Relaxed structures: Y9Al3SO2

A uniaxial stress strained Y9Al3SO2 along [0001]. Positive strain is tensile. Indices refer to the conventional cell of the ordered crystal (P-3m1). On the cubic axes of the simpler crystal in which S and O aren't told apart, [0001] is of the type <111>. The atoms and the rest of the lattice relaxed, so that the only stress is the imposed one.

Y9Al3SO2 (P-3m1), -0.75% uniaxial strain along [0001], relaxed in r2SCAN:
{"group": "P-3m1", "cell": {"a": 6.873, "c": 8.34}, "sites": [["Al", "1a", 0, 0, 0], ["Al", "2d", "1/3", "2/3", 0.6662], ["O", "2d", "1/3", "2/3", 0.1521], ["S", "1b", 0, 0, 0.5], ["Y", "3e", 0, 0.5, 0], ["Y", "6i", 0.1742, 0.3484, 0.3231]]}

Y9Al3SO2 (P-3m1), -0.75% uniaxial strain along [0001], relaxed in PBEsol:
{"group": "P-3m1", "cell": {"a": 6.805, "c": 8.262}, "sites": [["Al", "1b", 0, 0, 0.5], ["Al", "2d", "1/3", "2/3", 0.166], ["O", "2d", "1/3", "2/3", 0.6526], ["S", "1a", 0, 0, 0], ["Y", "3f", 0, 0.5, 0.5], ["Y", "6i", 0.1741, 0.3482, 0.8224]]}

Y9Al3SO2 (P-3m1), +0.75% uniaxial strain along [0001], relaxed in r2SCAN:
{"group": "P-3m1", "cell": {"a": 6.845, "c": 8.466}, "sites": [["Al", "1b", 0, 0, 0.5], ["Al", "2d", "1/3", "2/3", 0.167], ["O", "2d", "1/3", "2/3", 0.6522], ["S", "1a", 0, 0, 0], ["Y", "3f", 0, 0.5, 0.5], ["Y", "6i", 0.1737, 0.3473, 0.8219]]}

Y9Al3SO2 (P-3m1), +0.75% uniaxial strain along [0001], relaxed in PBEsol:
{"group": "P-3m1", "cell": {"a": 6.775, "c": 8.387}, "sites": [["Al", "1a", 0, 0, 0], ["Al", "2d", "1/3", "2/3", 0.6667], ["O", "2d", "1/3", "2/3", 0.1528], ["S", "1b", 0, 0, 0.5], ["Y", "3e", 0, 0.5, 0], ["Y", "6i", 0.1736, 0.3472, 0.3213]]}

Y9Al3SO2 (P-3m1), +1.5% uniaxial strain along [0001], relaxed in r2SCAN:
{"group": "P-3m1", "cell": {"a": 6.83, "c": 8.529}, "sites": [["Al", "1b", 0, 0, 0.5], ["Al", "2d", "1/3", "2/3", 0.8325], ["O", "2d", "1/3", "2/3", 0.3476], ["S", "1a", 0, 0, 0], ["Y", "3f", 0, 0.5, 0.5], ["Y", "6i", 0.1734, 0.3468, 0.1787]]}

Y9Al3SO2 (P-3m1), +1.5% uniaxial strain along [0001], relaxed in PBEsol:
{"group": "P-3m1", "cell": {"a": 6.761, "c": 8.45}, "sites": [["Al", "1a", 0, 0, 0], ["Al", "2d", "1/3", "2/3", 0.6671], ["O", "2d", "1/3", "2/3", 0.1528], ["S", "1b", 0, 0, 0.5], ["Y", "3e", 0, 0.5, 0], ["Y", "6i", 0.1733, 0.3467, 0.3207]]}

Y9Al3SO2 (P-3m1), +1.5% uniaxial strain along [0001], other dimensions held, relaxed in r2SCAN:
{"group": "P-3m1", "cell": {"a": 6.859, "c": 8.529}, "sites": [["Al", "1a", 0, 0, 0], ["Al", "2d", "1/3", "2/3", 0.6675], ["O", "2d", "1/3", "2/3", 0.1524], ["S", "1b", 0, 0, 0.5], ["Y", "3e", 0, 0.5, 0], ["Y", "6i", 0.1735, 0.347, 0.3215]]}

Y9Al3SO2 (P-3m1), +1.5% uniaxial strain along [0001], other dimensions held, relaxed in PBEsol:
{"group": "P-3m1", "cell": {"a": 6.79, "c": 8.45}, "sites": [["Al", "1b", 0, 0, 0.5], ["Al", "2d", "1/3", "2/3", 0.1671], ["O", "2d", "1/3", "2/3", 0.6529], ["S", "1a", 0, 0, 0], ["Y", "3f", 0, 0.5, 0.5], ["Y", "6i", 0.1734, 0.3468, 0.8209]]}
